Relaxed surfaces of Pr2Pt3Ga5 (Ibam)

Miller indices refer to the conventional cell with roughly a = 10.4 Å, b = 12.6 Å, c = 5.9 Å. A slab's termination, or an adsorbate's site, needn't be the most stable one. Unless it was free, the lattice is the bulk crystal's, which may come from another functional.

A (010) slab with N added as an adsorbate (20 Ga, 1 N, 8 Pr and 12 Pt atoms), relaxed in RPBE with the first 32 atoms held:
41
Lattice="6.0061 0 0 0 10.5008 0 0 0 29.0614" pbc="T T F"
Ga 1.502 0 6.996
Ga 4.505 0 6.996
Pt 0 1.503 8.357
Pt 3.003 8.998 8.357
Pr 3.003 2.667 8.669
Ga 0 3.949 8.71
Ga 3.003 6.551 8.71
Pr 0 7.834 8.669
Ga 1.502 0 9.932
Ga 4.505 0 9.932
Pt 1.502 5.25 10.242
Pt 4.505 5.25 10.242
Ga 3.003 3.617 11.626
Ga 0 6.884 11.626
Pt 3.003 1.113 11.725
Pr 0 2.409 11.715
Pr 3.003 8.092 11.715
Pt 0 9.388 11.725
Ga 1.502 5.25 13.05
Ga 4.505 5.25 13.05
Ga 1.502 0 13.511
Ga 4.505 0 13.511
Pr 3.003 2.841 14.846
Pt 0 4.137 14.836
Pt 3.003 6.364 14.836
Pr 0 7.66 14.846
Ga 0 1.633 14.936
Ga 3.003 8.867 14.936
Pt 1.502 0 16.32
Pt 4.505 0 16.32
Ga 1.502 5.25 16.63
Ga 4.505 5.25 16.63
Ga 3.003 1.281 17.869
Ga 0 9.268 17.932
Pr 3.003 7.802 17.978
Pt 3.003 3.76 18.098
Pt 0 6.802 18.127
Pr 0 2.608 18.262
Ga 1.462 5.259 19.635
Ga 4.544 5.259 19.635
N 0 4.072 20.053

A (010) slab with N added as an adsorbate (20 Ga, 1 N, 8 Pr and 12 Pt atoms), relaxed in RPBE with the first 32 atoms held:
41
Lattice="6.0061 0 0 0 10.5008 0 0 0 29.0614" pbc="T T F"
Ga 1.502 0 6.996
Ga 4.505 0 6.996
Pt 0 1.503 8.357
Pt 3.003 8.998 8.357
Pr 3.003 2.667 8.669
Ga 0 3.949 8.71
Ga 3.003 6.551 8.71
Pr 0 7.834 8.669
Ga 1.502 0 9.932
Ga 4.505 0 9.932
Pt 1.502 5.25 10.242
Pt 4.505 5.25 10.242
Ga 3.003 3.617 11.626
Ga 0 6.884 11.626
Pt 3.003 1.113 11.725
Pr 0 2.409 11.715
Pr 3.003 8.092 11.715
Pt 0 9.388 11.725
Ga 1.502 5.25 13.05
Ga 4.505 5.25 13.05
Ga 1.502 0 13.511
Ga 4.505 0 13.511
Pr 3.003 2.841 14.846
Pt 0 4.137 14.836
Pt 3.003 6.364 14.836
Pr 0 7.66 14.846
Ga 0 1.633 14.936
Ga 3.003 8.867 14.936
Pt 1.502 0 16.32
Pt 4.505 0 16.32
Ga 1.502 5.25 16.63
Ga 4.505 5.25 16.63
Ga 2.883 1.148 18.141
Pr 5.826 2.247 18.07
Pr 3.196 8.267 18.089
Ga 0.133 9.351 18.143
Pt 3.008 3.666 18.166
Pt 5.999 6.83 18.171
N 4.511 -0.001 18.565
Ga 4.501 5.247 19.463
Ga 1.505 5.251 19.46

A (010) slab (20 Ga, 8 Pr and 12 Pt atoms), relaxed in RPBE with the first 32 atoms held:
40
Lattice="6.0061 0 0 0 10.5008 0 0 0 29.0614" pbc="T T F"
Ga 1.502 0 6.996
Ga 4.505 0 6.996
Pt 0 1.503 8.357
Pt 3.003 8.998 8.357
Pr 3.003 2.667 8.669
Ga 0 3.949 8.71
Ga 3.003 6.551 8.71
Pr 0 7.834 8.669
Ga 1.502 0 9.932
Ga 4.505 0 9.932
Pt 1.502 5.25 10.242
Pt 4.505 5.25 10.242
Ga 3.003 3.617 11.626
Ga 0 6.884 11.626
Pt 3.003 1.113 11.725
Pr 0 2.409 11.715
Pr 3.003 8.092 11.715
Pt 0 9.388 11.725
Ga 1.502 5.25 13.05
Ga 4.505 5.25 13.05
Ga 1.502 0 13.511
Ga 4.505 0 13.511
Pr 3.003 2.841 14.846
Pt 0 4.137 14.836
Pt 3.003 6.364 14.836
Pr 0 7.66 14.846
Ga 0 1.633 14.936
Ga 3.003 8.867 14.936
Pt 1.502 0 16.32
Pt 4.505 0 16.32
Ga 1.502 5.25 16.63
Ga 4.505 5.25 16.63
Ga 3.003 1.315 17.84
Ga 0 9.196 17.845
Pr 0 2.578 17.891
Pr 3.003 7.91 17.896
Pt 3.003 3.761 18.21
Pt 0 6.752 18.2
Ga 1.476 5.229 19.576
Ga 4.531 5.229 19.576

A (101) slab (20 Ga, 8 Pr and 12 Pt atoms), relaxed in RPBE:
40
Lattice="8.7713 0 0 -0.4293 8.7608 0 0 0 24.8739" pbc="T T F"
Ga 2.02 0.127 8.01
Ga 6.392 1.172 8.189
Pt 6.092 3.693 8.163
Ga 3.621 3.83 8.445
Ga 1.105 6.385 8.536
Pr 4.426 7.023 8.641
Pt 7.97 8.345 8.627
Pr 0.452 2.864 8.715
Ga 7.354 5.784 8.691
Pt 3.917 1.373 8.984
Pt 2.547 5.231 10.348
Ga 7.742 0.79 10.735
Ga 2.742 2.69 11.022
Pr 5.887 3.689 11.036
Ga 0.039 5.241 11.037
Pt 6.79 7.01 11.048
Ga 5.106 0.418 11.071
Pr 1.497 8.38 11.344
Ga 4.338 6.498 11.682
Pt 0.204 2.742 11.786
Pt 4.025 1.7 13.088
Ga 8.234 6.704 13.192
Pr 2.303 4.822 13.53
Pr 7.114 0.752 13.838
Ga 7.894 4.024 13.803
Pt 5.781 6.193 13.826
Ga 3.761 7.962 13.837
Ga 1.487 1.752 13.852
Ga 5.258 3.651 14.139
Pt 1.253 7.972 14.526
Pt 0.312 3.069 15.89
Pr 3.777 1.578 16.159
Pt 4.601 4.858 16.247
Pr 8.145 6.179 16.233
Ga 5.218 7.418 16.183
Ga 2.695 6.818 16.338
Ga 0.608 0.611 16.429
Pt 6.908 0.748 16.711
Ga 6.609 3.269 16.685
Ga 2.209 4.314 16.864

A (101) slab with N added as an adsorbate (20 Ga, 1 N, 8 Pr and 12 Pt atoms), relaxed in RPBE with the first 23 atoms held:
41
Lattice="8.7713 0 0 -0.4293 8.7608 0 0 0 24.8739" pbc="T T F"
Ga 2.02 0.127 6.76
Ga 6.392 1.172 6.939
Pt 6.092 3.693 6.913
Ga 3.621 3.83 7.195
Ga 1.105 6.385 7.286
Ga 7.354 5.784 7.441
Pr 4.426 7.023 7.391
Pt 7.97 8.345 7.377
Pr 0.452 2.864 7.465
Pt 3.917 1.373 7.734
Pt 2.547 5.231 9.098
Ga 7.742 0.79 9.485
Ga 5.106 0.418 9.821
Ga 2.742 2.69 9.772
Pr 5.887 3.689 9.786
Ga 0.039 5.241 9.787
Pt 6.79 7.01 9.798
Pr 1.497 8.38 10.094
Ga 4.338 6.498 10.432
Pt 0.204 2.742 10.536
Pt 4.025 1.7 11.838
Ga 8.234 6.704 11.942
Pr 2.303 4.822 12.28
Pt 5.812 6.136 12.505
Pr 7.174 0.802 12.606
Ga 1.515 1.777 12.584
Ga 7.858 4.097 12.562
Ga 3.854 7.961 12.585
Ga 5.222 3.617 12.938
Pt 1.313 8.012 13.078
Pt 0.406 3.173 14.572
Ga 5.416 7.38 14.871
Pr 3.742 1.365 15.022
Pt 4.698 4.919 15.02
Ga 2.824 6.866 15.036
Pr 8.432 6.358 15.054
Ga 0.591 0.744 15.292
Pt 6.884 0.809 15.445
Ga 6.658 3.335 15.421
Ga 2.364 4.253 15.608
N 1.624 8.301 15.627

A (101) slab with N added as an adsorbate (20 Ga, 1 N, 8 Pr and 12 Pt atoms), relaxed in RPBE with the first 23 atoms held:
41
Lattice="8.7713 0 0 -0.4293 8.7608 0 0 0 24.8739" pbc="T T F"
Ga 2.02 0.127 6.76
Ga 6.392 1.172 6.939
Pt 6.092 3.693 6.913
Ga 3.621 3.83 7.195
Ga 1.105 6.385 7.286
Ga 7.354 5.784 7.441
Pr 4.426 7.023 7.391
Pt 7.97 8.345 7.377
Pr 0.452 2.864 7.465
Pt 3.917 1.373 7.734
Pt 2.547 5.231 9.098
Ga 7.742 0.79 9.485
Ga 5.106 0.418 9.821
Ga 2.742 2.69 9.772
Pr 5.887 3.689 9.786
Ga 0.039 5.241 9.787
Pt 6.79 7.01 9.798
Pr 1.497 8.38 10.094
Ga 4.338 6.498 10.432
Pt 0.204 2.742 10.536
Pt 4.025 1.7 11.838
Ga 8.234 6.704 11.942
Pr 2.303 4.822 12.28
Pt 5.773 6.15 12.515
Pr 7.107 0.733 12.569
Ga 1.502 1.739 12.556
Ga 7.888 4.079 12.553
Ga 3.757 7.959 12.567
Ga 5.264 3.648 12.875
Pt 1.281 7.968 13.268
Pt 0.33 3.025 14.556
Ga 5.283 7.363 14.835
Pr 3.787 1.656 14.89
Pt 4.574 4.823 14.983
Ga 0.658 0.598 15.155
Pr 8.258 6.16 15.231
Ga 2.734 6.85 15.162
Pt 6.957 0.678 15.432
Ga 6.645 3.211 15.396
Ga 2.201 4.218 15.795
N 1.486 5.925 16.295

A (010) slab with C added as an adsorbate (1 C, 40 Ga, 16 Pr and 24 Pt atoms), relaxed in r2SCAN with the first 40 atoms held:
81
Lattice="-11.7746 0 0 -5.8873 -10.355 0 0 0 28.8732" pbc="T T F"
Ga -10.303 0 7.03
Ga -7.359 0 7.03
Ga -4.415 0 7.03
Ga -1.472 0 7.03
Pt -11.775 -8.868 8.338
Pt -5.887 -8.868 8.338
Pt -8.831 -1.487 8.338
Pt -2.944 -1.487 8.338
Pr -14.718 -7.717 8.593
Pr -8.831 -7.717 8.593
Pr -11.775 -2.638 8.593
Pr -5.887 -2.638 8.593
Ga -11.775 -6.466 8.704
Ga -5.887 -6.466 8.704
Ga -8.831 -3.889 8.704
Ga -2.944 -3.889 8.704
Ga -10.303 0 9.877
Ga -7.359 0 9.877
Ga -4.415 0 9.877
Ga -1.472 0 9.877
Pt -13.246 -5.177 10.199
Pt -10.303 -5.177 10.199
Pt -7.359 -5.177 10.199
Pt -4.415 -5.177 10.199
Ga -14.718 -6.794 11.548
Ga -8.831 -6.794 11.548
Ga -11.775 -3.561 11.548
Ga -5.887 -3.561 11.548
Pr -11.775 -7.995 11.64
Pr -5.887 -7.995 11.64
Pr -8.831 -2.36 11.64
Pr -2.944 -2.36 11.64
Pt -14.718 -9.269 11.662
Pt -8.831 -9.269 11.662
Pt -11.775 -1.086 11.662
Pt -5.887 -1.086 11.662
Ga -13.246 -5.177 12.938
Ga -10.303 -5.177 12.938
Ga -7.359 -5.177 12.938
Ga -4.415 -5.177 12.938
Ga -16.194 -10.354 13.435
Ga -7.359 0 13.435
Ga -4.411 -0.001 13.435
Ga -1.472 0 13.421
Pr -14.713 -7.537 14.746
Pt -11.787 -6.264 14.708
Pt -5.885 -6.243 14.707
Pt -8.819 -4.091 14.708
Pt -2.946 -4.112 14.707
Pr -5.893 -2.818 14.746
Ga -11.789 -8.74 14.83
Pr -8.818 -7.589 14.82
Pr -11.788 -2.766 14.82
Ga -8.816 -1.615 14.83
Ga -5.85 -8.696 14.858
Ga -2.981 -1.659 14.858
Pt -1.472 0 16.007
Pt -16.177 -10.344 16.15
Pt -7.359 0 16.188
Pt -4.429 -0.011 16.15
Ga -13.279 -5.151 16.521
Ga -10.303 -5.177 16.472
Ga -7.326 -5.204 16.521
Ga -4.415 -5.177 16.547
Ga -14.74 -9.008 17.656
Ga -5.866 -1.347 17.656
Pr -11.761 -7.844 17.779
Pr -8.845 -2.511 17.779
Ga -8.927 -9.247 17.912
Ga -11.679 -1.108 17.912
Pr -6.038 -8.086 17.961
Pt -8.846 -6.751 17.953
Pt -11.759 -3.604 17.953
Pr -2.793 -2.269 17.961
Pt -14.691 -6.612 18.113
Pt -5.915 -3.743 18.113
C -1.472 0 18.259
Ga -12.959 -5.292 19.329
Ga -10.303 -5.177 19.329
Ga -7.647 -5.063 19.329
Ga -4.415 -5.177 19.367

A (010) slab with C added as an adsorbate (1 C, 40 Ga, 16 Pr and 24 Pt atoms), relaxed in r2SCAN with the first 40 atoms held:
81
Lattice="-11.7746 0 0 -5.8873 -10.355 0 0 0 28.8732" pbc="T T F"
Ga -10.303 0 7.03
Ga -7.359 0 7.03
Ga -4.415 0 7.03
Ga -1.472 0 7.03
Pt -11.775 -8.868 8.338
Pt -5.887 -8.868 8.338
Pt -8.831 -1.487 8.338
Pt -2.944 -1.487 8.338
Pr -14.718 -7.717 8.593
Pr -8.831 -7.717 8.593
Pr -11.775 -2.638 8.593
Pr -5.887 -2.638 8.593
Ga -11.775 -6.466 8.704
Ga -5.887 -6.466 8.704
Ga -8.831 -3.889 8.704
Ga -2.944 -3.889 8.704
Ga -10.303 0 9.877
Ga -7.359 0 9.877
Ga -4.415 0 9.877
Ga -1.472 0 9.877
Pt -13.246 -5.177 10.199
Pt -10.303 -5.177 10.199
Pt -7.359 -5.177 10.199
Pt -4.415 -5.177 10.199
Ga -14.718 -6.794 11.548
Ga -8.831 -6.794 11.548
Ga -11.775 -3.561 11.548
Ga -5.887 -3.561 11.548
Pr -11.775 -7.995 11.64
Pr -5.887 -7.995 11.64
Pr -8.831 -2.36 11.64
Pr -2.944 -2.36 11.64
Pt -14.718 -9.269 11.662
Pt -8.831 -9.269 11.662
Pt -11.775 -1.086 11.662
Pt -5.887 -1.086 11.662
Ga -13.246 -5.177 12.938
Ga -10.303 -5.177 12.938
Ga -7.359 -5.177 12.938
Ga -4.415 -5.177 12.938
Ga -7.356 -0.002 13.439
Ga -4.419 -0.002 13.439
Ga -16.208 -10.33 13.452
Ga -7.341 -10.33 13.452
Pr -14.71 -7.549 14.706
Pr -8.839 -7.549 14.706
Pt -11.775 -6.288 14.717
Pt -5.887 -6.23 14.728
Pt -8.846 -4.057 14.677
Pt -2.929 -4.057 14.677
Pr -11.775 -2.779 14.7
Pr -5.887 -2.842 14.717
Ga -11.775 -8.771 14.849
Ga -8.826 -1.592 14.842
Ga -2.949 -1.592 14.842
Ga -5.887 -8.691 14.953
Pt -10.32 -0.022 16.181
Pt -7.356 -0.026 16.225
Pt -4.418 -0.026 16.225
Pt -1.455 -0.022 16.181
Ga -7.428 -5.154 16.467
Ga -4.346 -5.154 16.467
Ga -13.219 -5.122 16.462
Ga -10.33 -5.122 16.462
Ga -5.887 -1.459 17.615
Ga -14.777 -9.099 17.691
Ga -8.773 -9.099 17.691
Ga -11.775 -1.313 17.702
Pr -11.775 -7.869 17.775
Pr -8.807 -2.553 17.813
Pr -2.967 -2.553 17.813
Pt -14.636 -6.682 17.945
Pt -8.913 -6.682 17.945
Pr -5.887 -7.492 18.014
Pt -11.775 -3.711 18.04
Pt -5.887 -3.883 18.054
Ga -13.239 -5.187 19.366
Ga -10.31 -5.187 19.366
C -5.887 -5.612 19.642
Ga -7.703 -5.056 19.601
Ga -4.071 -5.056 19.601

A (010) slab (40 Ga, 16 Pr and 24 Pt atoms), relaxed in r2SCAN with the first 40 atoms held:
80
Lattice="-11.7746 0 0 -5.8873 -10.355 0 0 0 28.8732" pbc="T T F"
Ga -10.303 0 7.03
Ga -7.359 0 7.03
Ga -4.415 0 7.03
Ga -1.472 0 7.03
Pt -11.775 -8.868 8.338
Pt -5.887 -8.868 8.338
Pt -8.831 -1.487 8.338
Pt -2.944 -1.487 8.338
Pr -14.718 -7.717 8.593
Pr -8.831 -7.717 8.593
Pr -11.775 -2.638 8.593
Pr -5.887 -2.638 8.593
Ga -11.775 -6.466 8.704
Ga -5.887 -6.466 8.704
Ga -8.831 -3.889 8.704
Ga -2.944 -3.889 8.704
Ga -10.303 0 9.877
Ga -7.359 0 9.877
Ga -4.415 0 9.877
Ga -1.472 0 9.877
Pt -13.246 -5.177 10.199
Pt -10.303 -5.177 10.199
Pt -7.359 -5.177 10.199
Pt -4.415 -5.177 10.199
Ga -14.718 -6.794 11.548
Ga -8.831 -6.794 11.548
Ga -11.775 -3.561 11.548
Ga -5.887 -3.561 11.548
Pr -11.775 -7.995 11.64
Pr -5.887 -7.995 11.64
Pr -8.831 -2.36 11.64
Pr -2.944 -2.36 11.64
Pt -14.718 -9.269 11.662
Pt -8.831 -9.269 11.662
Pt -11.775 -1.086 11.662
Pt -5.887 -1.086 11.662
Ga -13.246 -5.177 12.938
Ga -10.303 -5.177 12.938
Ga -7.359 -5.177 12.938
Ga -4.415 -5.177 12.938
Ga -10.301 -0.001 13.436
Ga -7.359 0 13.441
Ga -4.417 0.001 13.436
Ga -1.472 0 13.429
Pr -14.714 -7.535 14.736
Pr -8.832 -7.533 14.732
Pt -11.77 -6.267 14.712
Pt -5.885 -6.248 14.724
Pt -8.836 -4.088 14.712
Pt -2.946 -4.107 14.724
Pr -11.774 -2.822 14.732
Pr -5.892 -2.82 14.736
Ga -11.771 -8.746 14.846
Ga -5.881 -8.725 14.811
Ga -8.835 -1.609 14.846
Ga -2.95 -1.63 14.811
Pt -1.472 0 16.136
Pt -16.182 -10.31 16.18
Pt -7.359 0 16.19
Pt -4.424 -0.045 16.18
Ga -13.243 -5.199 16.51
Ga -10.303 -5.177 16.504
Ga -7.363 -5.156 16.51
Ga -4.415 -5.177 16.528
Ga -8.825 -9.113 17.658
Ga -14.697 -9.005 17.668
Ga -5.908 -1.35 17.668
Ga -11.78 -1.242 17.658
Pr -11.723 -7.864 17.803
Pr -5.904 -7.804 17.762
Pr -2.926 -2.551 17.762
Pr -8.883 -2.491 17.803
Pt -8.816 -6.707 18.003
Pt -11.789 -3.648 18.003
Pt -14.681 -6.61 18.106
Pt -5.925 -3.745 18.106
Ga -4.415 -5.177 19.349
Ga -12.96 -5.366 19.364
Ga -10.303 -5.177 19.362
Ga -7.645 -4.989 19.364

A (101) slab with C added as an adsorbate (1 C, 20 Ga, 8 Pr and 12 Pt atoms), relaxed in r2SCAN with the first 20 atoms held:
41
Lattice="8.6428 0 0 -0.4344 8.6319 0 0 0 24.701" pbc="T T F"
Ga 1.99 0.123 6.787
Ga 6.311 1.184 6.949
Pt 5.998 3.657 6.905
Ga 3.584 3.787 7.217
Ga 1.061 6.318 7.304
Pr 4.37 6.935 7.316
Pr 0.463 2.854 7.4
Pt 7.839 8.223 7.372
Ga 7.247 5.703 7.463
Pt 3.866 1.368 7.701
Pt 2.512 5.175 9.042
Ga 7.633 0.815 9.419
Ga 2.714 2.669 9.704
Pr 5.804 3.654 9.738
Ga 0.044 5.184 9.734
Ga 5.05 0.435 9.751
Pt 6.701 6.942 9.765
Pr 1.472 8.282 10.028
Ga 4.274 6.447 10.34
Pt 0.225 2.725 10.457
Pt 3.95 1.638 11.75
Ga 8.147 6.652 11.857
Pr 2.294 4.79 12.206
Ga 7.751 4.068 12.445
Pt 5.746 6.048 12.37
Pr 7.079 0.802 12.483
Ga 1.489 1.747 12.505
Ga 3.774 7.821 12.491
Ga 5.164 3.553 12.805
Pt 1.307 7.901 13.031
Pt 0.402 3.154 14.433
Ga 5.333 7.311 14.668
Pt 4.625 4.873 14.825
Pr 3.699 1.395 14.889
Pr 8.279 6.294 14.976
Ga 2.846 6.784 15.022
Ga 0.601 0.804 15.245
Ga 6.555 3.291 15.188
Pt 6.805 0.814 15.279
Ga 2.327 4.238 15.414
C 1.551 8.141 15.385

A (010) slab with CO added as an adsorbate (1 C, 40 Ga, 1 O, 16 Pr and 24 Pt atoms), relaxed in r2SCAN with the first 40 atoms held:
82
Lattice="-11.7746 0 0 -5.8873 -10.355 0 0 0 28.8732" pbc="T T F"
Ga -10.303 0 7.03
Ga -7.359 0 7.03
Ga -4.415 0 7.03
Ga -1.472 0 7.03
Pt -11.775 -8.868 8.338
Pt -5.887 -8.868 8.338
Pt -8.831 -1.487 8.338
Pt -2.944 -1.487 8.338
Pr -14.718 -7.717 8.593
Pr -8.831 -7.717 8.593
Pr -11.775 -2.638 8.593
Pr -5.887 -2.638 8.593
Ga -11.775 -6.466 8.704
Ga -5.887 -6.466 8.704
Ga -8.831 -3.889 8.704
Ga -2.944 -3.889 8.704
Ga -10.303 0 9.877
Ga -7.359 0 9.877
Ga -4.415 0 9.877
Ga -1.472 0 9.877
Pt -13.246 -5.177 10.199
Pt -10.303 -5.177 10.199
Pt -7.359 -5.177 10.199
Pt -4.415 -5.177 10.199
Ga -14.718 -6.794 11.548
Ga -8.831 -6.794 11.548
Ga -11.775 -3.561 11.548
Ga -5.887 -3.561 11.548
Pr -11.775 -7.995 11.64
Pr -5.887 -7.995 11.64
Pr -8.831 -2.36 11.64
Pr -2.944 -2.36 11.64
Pt -14.718 -9.269 11.662
Pt -8.831 -9.269 11.662
Pt -11.775 -1.086 11.662
Pt -5.887 -1.086 11.662
Ga -13.246 -5.177 12.938
Ga -10.303 -5.177 12.938
Ga -7.359 -5.177 12.938
Ga -4.415 -5.177 12.938
Ga -16.196 -10.351 13.446
Ga -7.35 -10.353 13.443
Ga -7.364 0 13.437
Ga -4.414 -0.002 13.432
Pr -14.728 -7.538 14.745
Pr -8.828 -7.539 14.734
Pt -11.775 -6.253 14.722
Pt -5.892 -6.27 14.694
Pt -8.819 -4.088 14.711
Pt -2.952 -4.108 14.727
Pr -11.768 -2.824 14.741
Pr -5.889 -2.819 14.733
Ga -11.781 -8.731 14.809
Ga -8.825 -1.609 14.845
Ga -2.936 -1.631 14.809
Ga -5.892 -8.74 14.891
Pt -4.416 -0.006 16.138
Pt -13.254 -10.311 16.189
Pt -1.467 -0.055 16.188
Pt -10.307 -0.024 16.186
Ga -13.244 -5.172 16.519
Ga -10.296 -5.156 16.505
Ga -7.345 -5.193 16.502
Ga -4.437 -5.218 16.511
Ga -8.841 -9.121 17.666
Ga -14.762 -9.025 17.682
Ga -11.757 -1.355 17.684
Ga -5.881 -1.245 17.666
Pr -11.769 -7.805 17.752
Pr -2.967 -2.559 17.761
Pr -8.772 -2.498 17.8
Pr -5.941 -7.911 17.932
Pt -8.846 -6.71 17.995
Pt -5.877 -3.655 18.015
Pt -14.736 -6.614 18.078
Pt -11.736 -3.757 18.111
Ga -13.275 -5.158 19.349
Ga -4.678 -5.37 19.368
Ga -7.343 -5.21 19.364
Ga -10.019 -5.004 19.357
C -5.043 -8.552 20.343
O -16.418 -8.783 21.383

A (010) slab with CO added as an adsorbate (1 C, 40 Ga, 1 O, 16 Pr and 24 Pt atoms), relaxed in r2SCAN with the first 40 atoms held:
82
Lattice="-11.7746 0 0 -5.8873 -10.355 0 0 0 28.8732" pbc="T T F"
Ga -10.303 0 7.03
Ga -7.359 0 7.03
Ga -4.415 0 7.03
Ga -1.472 0 7.03
Pt -11.775 -8.868 8.338
Pt -5.887 -8.868 8.338
Pt -8.831 -1.487 8.338
Pt -2.944 -1.487 8.338
Pr -14.718 -7.717 8.593
Pr -8.831 -7.717 8.593
Pr -11.775 -2.638 8.593
Pr -5.887 -2.638 8.593
Ga -11.775 -6.466 8.704
Ga -5.887 -6.466 8.704
Ga -8.831 -3.889 8.704
Ga -2.944 -3.889 8.704
Ga -10.303 0 9.877
Ga -7.359 0 9.877
Ga -4.415 0 9.877
Ga -1.472 0 9.877
Pt -13.246 -5.177 10.199
Pt -10.303 -5.177 10.199
Pt -7.359 -5.177 10.199
Pt -4.415 -5.177 10.199
Ga -14.718 -6.794 11.548
Ga -8.831 -6.794 11.548
Ga -11.775 -3.561 11.548
Ga -5.887 -3.561 11.548
Pr -11.775 -7.995 11.64
Pr -5.887 -7.995 11.64
Pr -8.831 -2.36 11.64
Pr -2.944 -2.36 11.64
Pt -14.718 -9.269 11.662
Pt -8.831 -9.269 11.662
Pt -11.775 -1.086 11.662
Pt -5.887 -1.086 11.662
Ga -13.246 -5.177 12.938
Ga -10.303 -5.177 12.938
Ga -7.359 -5.177 12.938
Ga -4.415 -5.177 12.938
Ga -16.189 -10.35 13.449
Ga -7.361 -10.35 13.449
Ga -7.362 -0.003 13.442
Ga -4.413 -0.003 13.442
Pr -14.726 -7.531 14.723
Pr -8.823 -7.531 14.723
Pt -11.775 -6.269 14.713
Pt -5.887 -6.244 14.727
Pt -8.822 -4.075 14.686
Pt -2.952 -4.075 14.686
Pr -11.775 -2.791 14.709
Pr -5.887 -2.815 14.706
Ga -11.775 -8.747 14.834
Ga -5.887 -8.727 14.867
Ga -8.829 -1.605 14.873
Ga -2.946 -1.605 14.873
Pt -16.186 -10.335 16.194
Pt -13.253 -10.331 16.2
Pt -10.296 -10.331 16.2
Pt -7.363 -10.335 16.194
Ga -7.36 -5.154 16.503
Ga -4.414 -5.154 16.503
Ga -13.239 -5.129 16.466
Ga -10.311 -5.129 16.466
Ga -5.887 -1.332 17.625
Ga -14.721 -9.009 17.667
Ga -8.828 -9.009 17.667
Ga -11.775 -1.299 17.657
Pr -11.775 -7.801 17.772
Pr -8.813 -2.593 17.842
Pr -2.962 -2.593 17.842
Pr -5.887 -7.88 17.942
Pt -14.701 -6.587 18.007
Pt -8.848 -6.587 18.007
Pt -11.775 -3.691 18.018
Pt -5.887 -3.738 18.023
Ga -13.13 -5.263 19.4
Ga -10.419 -5.263 19.4
Ga -7.391 -5.108 19.513
Ga -4.384 -5.108 19.513
C -5.887 -6.368 20.269
O -5.887 -7.592 20.385

A (010) slab with CO added as an adsorbate (1 C, 40 Ga, 1 O, 16 Pr and 24 Pt atoms), relaxed in r2SCAN with the first 40 atoms held:
82
Lattice="-11.7746 0 0 -5.8873 -10.355 0 0 0 28.8732" pbc="T T F"
Ga -10.303 0 7.03
Ga -7.359 0 7.03
Ga -4.415 0 7.03
Ga -1.472 0 7.03
Pt -11.775 -8.868 8.338
Pt -5.887 -8.868 8.338
Pt -8.831 -1.487 8.338
Pt -2.944 -1.487 8.338
Pr -14.718 -7.717 8.593
Pr -8.831 -7.717 8.593
Pr -11.775 -2.638 8.593
Pr -5.887 -2.638 8.593
Ga -11.775 -6.466 8.704
Ga -5.887 -6.466 8.704
Ga -8.831 -3.889 8.704
Ga -2.944 -3.889 8.704
Ga -10.303 0 9.877
Ga -7.359 0 9.877
Ga -4.415 0 9.877
Ga -1.472 0 9.877
Pt -13.246 -5.177 10.199
Pt -10.303 -5.177 10.199
Pt -7.359 -5.177 10.199
Pt -4.415 -5.177 10.199
Ga -14.718 -6.794 11.548
Ga -8.831 -6.794 11.548
Ga -11.775 -3.561 11.548
Ga -5.887 -3.561 11.548
Pr -11.775 -7.995 11.64
Pr -5.887 -7.995 11.64
Pr -8.831 -2.36 11.64
Pr -2.944 -2.36 11.64
Pt -14.718 -9.269 11.662
Pt -8.831 -9.269 11.662
Pt -11.775 -1.086 11.662
Pt -5.887 -1.086 11.662
Ga -13.246 -5.177 12.938
Ga -10.303 -5.177 12.938
Ga -7.359 -5.177 12.938
Ga -4.415 -5.177 12.938
Ga -16.188 -10.353 13.44
Ga -13.248 -10.353 13.44
Ga -4.41 -0.007 13.438
Ga -1.477 -0.008 13.438
Pr -14.718 -7.532 14.733
Pr -8.831 -7.542 14.725
Pt -11.779 -6.271 14.705
Pt -5.883 -6.27 14.705
Pt -8.831 -4.073 14.698
Pt -2.944 -4.117 14.733
Pr -11.769 -2.818 14.735
Pr -5.893 -2.817 14.735
Ga -11.774 -8.744 14.831
Ga -5.888 -8.743 14.83
Ga -8.831 -1.595 14.86
Ga -2.944 -1.646 14.856
Pt -16.183 -10.312 16.198
Pt -13.254 -10.312 16.199
Pt -4.408 -0.016 16.156
Pt -1.479 -0.015 16.156
Ga -13.239 -5.196 16.512
Ga -10.289 -5.185 16.477
Ga -7.373 -5.185 16.477
Ga -4.424 -5.195 16.512
Ga -8.831 -9.123 17.678
Ga -14.718 -8.978 17.684
Ga -11.783 -1.268 17.663
Ga -5.878 -1.27 17.663
Pr -11.751 -7.822 17.792
Pr -5.911 -7.821 17.791
Pr -8.831 -2.49 17.811
Pr -2.944 -2.646 17.911
Pt -8.831 -6.719 17.983
Pt -11.722 -3.672 17.982
Pt -5.94 -3.674 17.984
Pt -14.718 -6.569 18.12
Ga -13.006 -5.293 19.335
Ga -4.655 -5.293 19.337
Ga -10.186 -5.117 19.336
Ga -7.48 -5.114 19.336
C -2.939 -3.618 20.368
O -2.936 -3.599 21.524

A (101) slab with CO added as an adsorbate (1 C, 20 Ga, 1 O, 8 Pr and 12 Pt atoms), relaxed in r2SCAN with the first 20 atoms held:
42
Lattice="8.6428 0 0 -0.4344 8.6319 0 0 0 24.701" pbc="T T F"
Ga 1.99 0.123 6.787
Ga 6.311 1.184 6.949
Pt 5.998 3.657 6.905
Ga 3.584 3.787 7.217
Ga 1.061 6.318 7.304
Pr 4.37 6.935 7.316
Pr 0.463 2.854 7.4
Pt 7.839 8.223 7.372
Ga 7.247 5.703 7.463
Pt 3.866 1.368 7.701
Pt 2.512 5.175 9.042
Ga 7.633 0.815 9.419
Ga 2.714 2.669 9.704
Pr 5.804 3.654 9.738
Ga 0.044 5.184 9.734
Ga 5.05 0.435 9.751
Pt 6.701 6.942 9.765
Pr 1.472 8.282 10.028
Ga 4.274 6.447 10.34
Pt 0.225 2.725 10.457
Pt 3.965 1.693 11.736
Ga 8.143 6.615 11.869
Pr 2.295 4.754 12.174
Ga 7.776 3.995 12.428
Pt 5.727 6.065 12.386
Pr 7.04 0.776 12.471
Ga 1.491 1.729 12.488
Ga 3.717 7.882 12.46
Ga 5.209 3.568 12.796
Pt 1.24 7.863 13.206
Pt 0.378 3.075 14.44
Ga 5.204 7.384 14.621
Pr 3.746 1.522 14.821
Pt 4.607 4.848 14.81
Ga 0.508 0.644 14.928
Pr 8.034 6.104 14.919
Ga 2.743 6.708 14.866
Ga 6.549 3.151 15.169
Ga 2.26 4.266 15.419
Pt 6.807 0.691 15.668
C 6.555 0.597 17.547
O 6.355 0.508 18.676
